Relaxed structures from a DFT study of an adlayer of atomic Al on Rh(111)

They can include metastable forms and reference structures, such as a clean host or a free molecule. Learned potentials proposed many of the starting structures, and made any amorphous part.

A slab (Al14Rh64), relaxed in rev-vdW-DF2 with the first 32 atoms held:
78
Lattice="10.7803 0 0 -5.3901 9.336 0 0 0 22.5" pbc="T T F"
Rh 0 1.556 6
Rh 2.695 1.556 6
Rh 5.39 1.556 6
Rh 8.085 1.556 6
Rh -1.347 3.89 6
Rh 1.347 3.89 6
Rh 4.043 3.89 6
Rh 6.738 3.89 6
Rh -2.695 6.224 6
Rh 0 6.224 6
Rh 2.695 6.224 6
Rh 5.39 6.224 6
Rh -4.043 8.558 6
Rh -1.348 8.558 6
Rh 1.348 8.558 6
Rh 4.043 8.558 6
Rh 1.347 0.778 8.2
Rh 4.043 0.778 8.2
Rh 6.738 0.778 8.2
Rh 9.433 0.778 8.2
Rh 0 3.112 8.2
Rh 2.695 3.112 8.2
Rh 5.39 3.112 8.2
Rh 8.085 3.112 8.2
Rh -1.347 5.446 8.2
Rh 1.347 5.446 8.2
Rh 4.043 5.446 8.2
Rh 6.738 5.446 8.2
Rh -2.695 7.78 8.2
Rh 0 7.78 8.2
Rh 2.695 7.78 8.2
Rh 5.39 7.78 8.2
Rh 6.732 7.005 10.314
Rh 2.692 0.005 10.355
Rh 8.086 -0.001 10.375
Rh 10.775 0.005 10.354
Rh -1.351 2.338 10.373
Rh 1.344 2.338 10.37
Rh 4.037 2.337 10.371
Rh 6.734 2.342 10.374
Rh -0.001 4.669 10.37
Rh 2.689 4.669 10.37
Rh 5.385 4.668 10.355
Rh 8.082 4.67 10.354
Rh -1.351 7.004 10.354
Rh 1.342 7.003 10.374
Rh 4.036 7.004 10.354
Rh -0.009 9.335 10.374
Rh 0 1.541 12.649
Rh 2.677 1.542 12.649
Rh 5.377 1.564 12.639
Rh 8.079 1.564 12.642
Rh -1.372 3.914 12.647
Rh 4.046 3.913 12.649
Rh 6.727 3.911 12.606
Rh -2.726 6.242 12.553
Rh -0.033 6.233 12.647
Rh 2.708 6.232 12.649
Rh 5.4 6.241 12.553
Rh -4.053 8.541 12.553
Rh -1.371 8.557 12.607
Rh 1.338 8.56 12.641
Rh 4.046 8.556 12.601
Rh 1.336 3.897 12.652
Al 6.728 7.008 14.548
Al 1.337 0.504 14.63
Al -1.6 5.592 14.629
Al 4.275 5.593 14.63
Al 4.014 0.731 14.66
Al 9.44 0.728 14.659
Al 6.726 0.785 14.684
Al -0.036 3.104 14.663
Al 2.707 3.105 14.665
Al 5.418 3.161 14.66
Al 8.034 3.161 14.66
Al 1.337 5.481 14.663
Al -0.068 7.8 14.66
Al 2.742 7.799 14.659

A slab (Al16Rh64), relaxed in rev-vdW-DF2 with the first 32 atoms held:
80
Lattice="10.7803 0 0 -5.3901 9.336 0 0 0 22.5" pbc="T T F"
Rh 0 1.556 6
Rh 2.695 1.556 6
Rh 5.39 1.556 6
Rh 8.085 1.556 6
Rh -1.347 3.89 6
Rh 1.347 3.89 6
Rh 4.043 3.89 6
Rh 6.738 3.89 6
Rh -2.695 6.224 6
Rh 0 6.224 6
Rh 2.695 6.224 6
Rh 5.39 6.224 6
Rh -4.043 8.558 6
Rh -1.348 8.558 6
Rh 1.348 8.558 6
Rh 4.043 8.558 6
Rh 1.347 0.778 8.2
Rh 4.043 0.778 8.2
Rh 6.738 0.778 8.2
Rh 9.433 0.778 8.2
Rh 0 3.112 8.2
Rh 2.695 3.112 8.2
Rh 5.39 3.112 8.2
Rh 8.085 3.112 8.2
Rh -1.347 5.446 8.2
Rh 1.347 5.446 8.2
Rh 4.043 5.446 8.2
Rh 6.738 5.446 8.2
Rh -2.695 7.78 8.2
Rh 0 7.78 8.2
Rh 2.695 7.78 8.2
Rh 5.39 7.78 8.2
Rh 2.688 0.004 10.361
Rh 5.383 0.004 10.361
Rh 8.079 0.004 10.361
Rh 10.774 0.004 10.361
Rh 1.341 2.338 10.361
Rh 4.036 2.338 10.361
Rh 6.731 2.338 10.361
Rh 9.426 2.338 10.361
Rh -0.007 4.672 10.361
Rh 2.688 4.672 10.361
Rh 5.383 4.672 10.361
Rh 8.079 4.672 10.361
Rh -1.354 7.006 10.361
Rh 1.341 7.006 10.361
Rh 4.036 7.006 10.361
Rh 6.731 7.006 10.361
Rh -0.01 1.562 12.624
Rh 2.685 1.562 12.625
Rh 5.38 1.562 12.624
Rh 8.075 1.562 12.624
Rh -1.357 3.896 12.625
Rh 1.337 3.896 12.625
Rh 4.033 3.896 12.625
Rh 6.728 3.896 12.624
Rh -2.705 6.23 12.624
Rh -0.01 6.23 12.625
Rh 2.685 6.23 12.625
Rh 5.38 6.23 12.625
Rh -4.053 8.564 12.625
Rh -1.358 8.564 12.625
Rh 1.338 8.564 12.625
Rh 4.032 8.564 12.625
Al 2.688 0.005 14.674
Al 5.383 0.005 14.674
Al 8.078 0.005 14.674
Al 10.773 0.005 14.674
Al 1.34 2.339 14.674
Al 4.035 2.339 14.674
Al 6.73 2.339 14.674
Al 9.425 2.339 14.674
Al -0.007 4.673 14.674
Al 2.688 4.673 14.674
Al 5.383 4.673 14.674
Al 8.078 4.673 14.673
Al -1.355 7.006 14.674
Al 1.34 7.007 14.674
Al 4.035 7.007 14.674
Al 6.73 7.006 14.674

A slab (Al16Rh64), relaxed in rev-vdW-DF2 with the first 32 atoms held:
80
Lattice="10.7803 0 0 -5.3901 9.336 0 0 0 22.5" pbc="T T F"
Rh 0 1.556 6
Rh 2.695 1.556 6
Rh 5.39 1.556 6
Rh 8.085 1.556 6
Rh -1.347 3.89 6
Rh 1.347 3.89 6
Rh 4.043 3.89 6
Rh 6.738 3.89 6
Rh -2.695 6.224 6
Rh 0 6.224 6
Rh 2.695 6.224 6
Rh 5.39 6.224 6
Rh -4.043 8.558 6
Rh -1.348 8.558 6
Rh 1.348 8.558 6
Rh 4.043 8.558 6
Rh 1.347 0.778 8.2
Rh 4.043 0.778 8.2
Rh 6.738 0.778 8.2
Rh 9.433 0.778 8.2
Rh 0 3.112 8.2
Rh 2.695 3.112 8.2
Rh 5.39 3.112 8.2
Rh 8.085 3.112 8.2
Rh -1.347 5.446 8.2
Rh 1.347 5.446 8.2
Rh 4.043 5.446 8.2
Rh 6.738 5.446 8.2
Rh -2.695 7.78 8.2
Rh 0 7.78 8.2
Rh 2.695 7.78 8.2
Rh 5.39 7.78 8.2
Rh -0.001 0.002 10.362
Rh 2.695 0.002 10.362
Rh 5.39 0.002 10.362
Rh 8.085 0.002 10.361
Rh -1.348 2.336 10.362
Rh 1.347 2.336 10.362
Rh 4.042 2.336 10.362
Rh 6.737 2.336 10.362
Rh -2.695 4.67 10.362
Rh 0 4.67 10.362
Rh 2.695 4.67 10.362
Rh 5.39 4.67 10.362
Rh -4.043 7.004 10.361
Rh -1.348 7.004 10.361
Rh 1.347 7.004 10.362
Rh 4.042 7.004 10.362
Rh -0.002 1.557 12.628
Rh 2.693 1.557 12.628
Rh 5.388 1.557 12.628
Rh 8.083 1.557 12.628
Rh -1.349 3.891 12.628
Rh 1.346 3.891 12.628
Rh 4.041 3.891 12.628
Rh 6.736 3.891 12.628
Rh -2.697 6.225 12.627
Rh -0.002 6.225 12.628
Rh 2.693 6.225 12.628
Rh 5.388 6.225 12.628
Rh -4.044 8.559 12.627
Rh -1.349 8.559 12.628
Rh 1.346 8.559 12.628
Rh 4.041 8.559 12.628
Al 1.345 0.78 14.695
Al 4.04 0.78 14.694
Al 6.735 0.78 14.694
Al 9.43 0.78 14.694
Al -0.003 3.114 14.695
Al 2.692 3.114 14.695
Al 5.388 3.114 14.694
Al 8.082 3.114 14.695
Al -1.351 5.448 14.695
Al 1.345 5.448 14.694
Al 4.04 5.448 14.695
Al 6.735 5.448 14.693
Al -2.698 7.782 14.694
Al -0.003 7.782 14.694
Al 2.692 7.782 14.694
Al 5.387 7.782 14.694

A slab (Rh64), relaxed in rev-vdW-DF2 with the first 32 atoms held:
64
Lattice="10.7803 0 0 -5.3901 9.336 0 0 0 22.5" pbc="T T F"
Rh 0 1.556 6
Rh 2.695 1.556 6
Rh 5.39 1.556 6
Rh 8.085 1.556 6
Rh -1.347 3.89 6
Rh 1.347 3.89 6
Rh 4.043 3.89 6
Rh 6.738 3.89 6
Rh -2.695 6.224 6
Rh 0 6.224 6
Rh 2.695 6.224 6
Rh 5.39 6.224 6
Rh -4.043 8.558 6
Rh -1.348 8.558 6
Rh 1.348 8.558 6
Rh 4.043 8.558 6
Rh 1.347 0.778 8.2
Rh 4.043 0.778 8.2
Rh 6.738 0.778 8.2
Rh 9.433 0.778 8.2
Rh 0 3.112 8.2
Rh 2.695 3.112 8.2
Rh 5.39 3.112 8.2
Rh 8.085 3.112 8.2
Rh -1.347 5.446 8.2
Rh 1.347 5.446 8.2
Rh 4.043 5.446 8.2
Rh 6.738 5.446 8.2
Rh -2.695 7.78 8.2
Rh 0 7.78 8.2
Rh 2.695 7.78 8.2
Rh 5.39 7.78 8.2
Rh 2.689 0.003 10.366
Rh 5.384 0.003 10.367
Rh 8.079 0.003 10.366
Rh 10.774 0.003 10.367
Rh 1.342 2.337 10.367
Rh 4.037 2.337 10.366
Rh 6.732 2.337 10.366
Rh 9.427 2.337 10.366
Rh -0.006 4.671 10.366
Rh 2.689 4.67 10.367
Rh 5.384 4.671 10.366
Rh 8.079 4.671 10.367
Rh -1.353 7.005 10.367
Rh 1.341 7.005 10.366
Rh 4.037 7.005 10.366
Rh 6.732 7.005 10.366
Rh -0.008 1.56 12.532
Rh 2.688 1.56 12.532
Rh 5.383 1.56 12.532
Rh 8.077 1.56 12.532
Rh -1.355 3.893 12.533
Rh 1.34 3.894 12.532
Rh 4.035 3.894 12.532
Rh 6.73 3.894 12.533
Rh -2.703 6.228 12.533
Rh -0.008 6.228 12.532
Rh 2.687 6.228 12.532
Rh 5.382 6.228 12.533
Rh -4.05 8.562 12.532
Rh -1.355 8.562 12.532
Rh 1.34 8.562 12.532
Rh 4.035 8.562 12.532
